Relaxed structures: R32 Ni3S2(10-11) on Fd-3m C(100)

2 cells of Ni3S2(10-11) on 5 of C(100), with [10-1-2] along [01-3]; the film is strained by −0.6% and −1.5% in the plane and +1.2% along its normal. The learned potential PET-MAD placed the film on the substrate, for up to three pairs of terminations. DFT then relaxed up to 6 Å on each side of the interface, with the rest of the substrate held and the rest of the film rigid, and the same atoms of each slab alone.

The interface (80 C, 10 H, 18 Ni and 12 S atoms), relaxed in r2SCAN+rVV10:
120
Lattice="2.5165 5.0329 0 -5.0329 2.5165 0 0 0 40.32" pbc="T T F"
H -0.246 1.26 7.012
H -2.762 3.776 7.012
H -0.246 3.776 7.012
H -2.762 6.292 7.012
H -0.246 6.293 7.012
H -1.362 1.256 7.777
H -3.878 3.772 7.777
H -1.362 3.772 7.777
H 1.154 3.772 7.777
H -1.362 6.288 7.777
C -2.368 1.259 8.03
C 0.148 1.259 8.03
C -2.368 3.776 8.03
C 0.148 3.776 8.03
C -2.368 6.292 8.03
C -2.522 2.517 8.864
C -0.005 2.517 8.864
C -2.522 5.034 8.864
C -0.005 5.033 8.864
C 2.511 5.034 8.864
C -3.776 2.517 9.763
C -1.26 2.517 9.763
C 1.256 2.517 9.763
C -1.26 5.033 9.763
C 1.256 5.033 9.763
C -1.258 1.258 10.647
C -3.774 3.774 10.647
C -1.258 3.775 10.647
C 1.259 3.775 10.647
C -1.258 6.291 10.647
C -2.517 1.258 11.535
C 0 1.258 11.535
C -2.517 3.774 11.535
C 0 3.774 11.535
C -2.517 6.291 11.535
C 0 0 12.421
C -2.517 2.517 12.421
C 0 2.517 12.421
C -2.517 5.033 12.421
C 0 5.033 12.421
C -3.775 2.517 13.31
C -1.258 2.517 13.31
C 1.258 2.517 13.31
C -1.258 5.033 13.31
C 1.258 5.033 13.31
C -1.258 1.258 14.2
C -3.775 3.775 14.2
C -1.258 3.775 14.2
C 1.258 3.775 14.2
C -1.258 6.291 14.2
C -2.516 1.258 15.09
C 0 1.258 15.09
C -2.517 3.775 15.09
C 0 3.775 15.09
C -2.517 6.291 15.09
C 0 0 15.979
C -2.517 2.517 15.979
C 0 2.517 15.979
C -2.517 5.033 15.979
C 0 5.033 15.979
C -3.775 2.517 16.869
C -1.258 2.517 16.869
C 1.258 2.517 16.869
C -1.258 5.033 16.869
C 1.258 5.033 16.869
C -1.253 3.774 17.748
C -1.254 1.25 17.765
C -3.78 3.784 17.763
C 1.255 3.772 17.762
C -1.261 6.293 17.755
C -2.51 3.796 18.61
C 0.006 6.269 18.63
C -0.007 1.262 18.696
C -0.003 3.744 18.662
C -2.525 6.317 18.651
C -2.511 2.524 19.441
C -0.005 4.952 19.536
C -2.512 5.09 19.505
C 0.001 0.018 19.592
C -0.019 2.512 19.625
C -3.697 2.516 20.366
C -1.272 5.034 20.404
C -1.364 2.509 20.474
C 1.212 5.004 20.531
C -3.725 5.061 20.477
C -3.398 3.765 21.175
C -1.741 3.799 21.248
C -0.87 6.296 21.18
C -1.772 1.248 21.275
C 1.396 3.757 21.433
Ni -1.938 6.385 22.747
S -4.319 3.576 22.771
S -1.289 4.093 23.002
Ni -1.389 1.195 23.167
Ni 0.738 3.475 23.224
Ni -2.815 3.051 24.162
S -2.224 1.241 25.229
Ni -0.593 2.757 25.245
S -3.473 5.08 25.196
Ni -1.884 6.534 25.243
Ni -1.307 1.515 27.233
S -4.772 2.458 27.228
S -1.012 3.722 27.223
Ni -2.592 5.296 27.241
Ni -2.922 3.107 28.257
Ni 0.853 4.365 28.257
S -2.279 1.198 29.256
Ni -0.695 2.773 29.293
S -3.537 4.973 29.256
Ni -1.953 6.548 29.293
Ni -1.374 1.438 31.25
Ni -2.633 5.212 31.25
S -4.807 2.406 31.303
S -1.032 3.664 31.303
Ni -2.922 3.059 32.347
Ni 0.852 4.317 32.347
Ni -0.621 2.622 33.232
Ni -1.879 6.397 33.232
S -2.246 1.187 33.356
S -3.504 4.962 33.356

The strained slab of R32 Ni3S2(10-11) alone (18 Ni and 12 S atoms), relaxed in r2SCAN+rVV10:
30
Lattice="2.5165 5.0329 0 -5.0329 2.5165 0 0 0 24" pbc="T T F"
S -4.751 2.467 6.88
S -0.976 3.725 6.88
Ni -1.148 1.571 7.031
Ni -2.406 5.345 7.03
Ni -2.884 3.146 7.913
Ni 0.891 4.404 7.913
S -2.239 1.261 8.946
S -3.497 5.036 8.946
Ni -0.654 2.871 9.013
Ni -1.912 6.645 9.013
Ni -1.314 1.538 10.965
S -4.779 2.492 11.003
S -1.004 3.75 11.003
Ni -2.573 5.312 10.965
Ni -2.915 3.122 12.002
Ni 0.86 4.38 12.002
S -2.271 1.214 13.002
Ni -0.687 2.789 13.038
S -3.53 4.989 13.002
Ni -1.946 6.563 13.038
Ni -1.367 1.453 14.995
S -4.8 2.421 15.048
S -1.025 3.68 15.048
Ni -2.625 5.228 14.995
Ni -2.915 3.075 16.093
Ni 0.86 4.333 16.093
Ni -0.613 2.638 16.978
Ni -1.872 6.412 16.978
S -2.239 1.203 17.101
S -3.497 4.978 17.101
